Relaxed surfaces of FeNi2Te (I4/mmm)

Miller indices refer to the conventional cell with roughly a = 3.8 Å, c = 19.0 Å. A slab's termination, or an adsorbate's site, needn't be the most stable one. Unless it was free, the lattice is the bulk crystal's, which may come from another functional.

A (001) slab (4 Fe, 8 Ni and 4 Te atoms), relaxed in r2SCAN:
16
Lattice="3.6131 0 0 0 3.6131 0 0 0 31.5173" pbc="T T F"
Te 1.807 1.807 7.138
Ni 1.807 0 8.898
Ni 0 1.807 8.898
Fe 0 0 10.623
Fe 1.807 1.807 10.622
Ni 1.807 0 12.346
Ni 0 1.807 12.346
Te 1.807 1.807 14.104
Te 0 0 17.413
Ni 1.807 0 19.171
Ni 0 1.807 19.171
Fe 0 0 20.896
Fe 1.807 1.807 20.894
Ni 1.807 0 22.619
Ni 0 1.807 22.619
Te 0 0 24.38

A (001) slab with O added as an adsorbate (16 Fe, 32 Ni, 1 O and 16 Te atoms, net moment 2 μB), relaxed in r2SCAN with the first 32 atoms held:
65
Lattice="7.2261 0 0 0 7.2261 0 0 0 31.5173" pbc="T T F"
Te 1.807 1.807 5.888
Te 5.42 1.807 5.888
Te 1.807 5.42 5.888
Te 5.42 5.42 5.888
Ni 1.807 0 7.648
Ni 5.42 0 7.648
Ni 0 1.807 7.648
Ni 3.613 1.807 7.648
Ni 1.807 3.613 7.648
Ni 5.42 3.613 7.648
Ni 0 5.42 7.648
Ni 3.613 5.42 7.648
Fe 0 0 9.373
Fe 3.613 0 9.373
Fe 1.807 1.807 9.372
Fe 5.42 1.807 9.372
Fe 0 3.613 9.373
Fe 3.613 3.613 9.373
Fe 1.807 5.42 9.372
Fe 5.42 5.42 9.372
Ni 1.807 0 11.096
Ni 5.42 0 11.096
Ni 0 1.807 11.096
Ni 3.613 1.807 11.096
Ni 1.807 3.613 11.096
Ni 5.42 3.613 11.096
Ni 0 5.42 11.096
Ni 3.613 5.42 11.096
Te 1.807 1.807 12.854
Te 5.42 1.807 12.854
Te 1.807 5.42 12.854
Te 5.42 5.42 12.854
Te 0.001 0.001 16.184
Te 3.612 0.001 16.184
Te 0.001 3.612 16.184
Te 3.612 3.612 16.184
Ni 1.807 0.006 17.944
Ni 5.42 0.001 17.932
Ni 0.006 1.807 17.944
Ni 3.607 1.807 17.944
Ni 1.807 3.607 17.944
Ni 5.42 3.612 17.932
Ni 0.001 5.42 17.932
Ni 3.612 5.42 17.932
Fe 1.807 1.807 19.681
Fe 5.42 1.807 19.672
Fe 3.624 3.624 19.672
Fe 7.215 3.624 19.672
Fe 1.807 5.42 19.672
Fe 5.42 5.42 19.663
Fe 3.624 7.215 19.672
Fe 7.215 7.215 19.672
Ni 5.42 3.618 21.417
Ni 3.618 5.42 21.417
Ni 7.222 5.42 21.417
Ni 5.42 7.222 21.417
Ni 3.727 1.807 21.528
Ni 7.112 1.807 21.528
Ni 1.807 3.727 21.528
Ni 1.807 7.112 21.528
O 1.807 1.807 21.593
Te 3.714 3.714 23.294
Te 7.126 3.714 23.294
Te 3.714 7.126 23.294
Te 7.126 7.126 23.294

A (001) slab (16 Fe, 32 Ni and 16 Te atoms), relaxed in r2SCAN with the first 32 atoms held:
64
Lattice="7.2261 0 0 0 7.2261 0 0 0 31.5173" pbc="T T F"
Te 1.807 1.807 5.888
Te 5.42 1.807 5.888
Te 1.807 5.42 5.888
Te 5.42 5.42 5.888
Ni 1.807 0 7.648
Ni 5.42 0 7.648
Ni 0 1.807 7.648
Ni 3.613 1.807 7.648
Ni 1.807 3.613 7.648
Ni 5.42 3.613 7.648
Ni 0 5.42 7.648
Ni 3.613 5.42 7.648
Fe 0 0 9.373
Fe 3.613 0 9.373
Fe 1.807 1.807 9.372
Fe 5.42 1.807 9.372
Fe 0 3.613 9.373
Fe 3.613 3.613 9.373
Fe 1.807 5.42 9.372
Fe 5.42 5.42 9.372
Ni 1.807 0 11.096
Ni 5.42 0 11.096
Ni 0 1.807 11.096
Ni 3.613 1.807 11.096
Ni 1.807 3.613 11.096
Ni 5.42 3.613 11.096
Ni 0 5.42 11.096
Ni 3.613 5.42 11.096
Te 1.807 1.807 12.854
Te 5.42 1.807 12.854
Te 1.807 5.42 12.854
Te 5.42 5.42 12.854
Te 0 0 16.158
Te 3.613 0 16.158
Te 0 3.613 16.158
Te 3.613 3.613 16.158
Ni 1.807 0 17.91
Ni 5.42 0 17.91
Ni 0 1.807 17.91
Ni 3.613 1.807 17.91
Ni 1.807 3.613 17.91
Ni 5.42 3.613 17.91
Ni 0 5.42 17.91
Ni 3.613 5.42 17.91
Fe 0 0 19.637
Fe 3.613 0 19.637
Fe 1.807 1.807 19.638
Fe 5.42 1.807 19.638
Fe 0 3.613 19.637
Fe 3.613 3.613 19.637
Fe 1.807 5.42 19.638
Fe 5.42 5.42 19.636
Ni 1.807 0.001 21.364
Ni 5.42 0 21.364
Ni 0.001 1.807 21.364
Ni 3.612 1.807 21.364
Ni 1.807 3.612 21.364
Ni 5.42 3.613 21.364
Ni 0 5.42 21.364
Ni 3.613 5.42 21.364
Te 0 0 23.119
Te 3.613 0 23.119
Te 0 3.613 23.119
Te 3.613 3.613 23.119
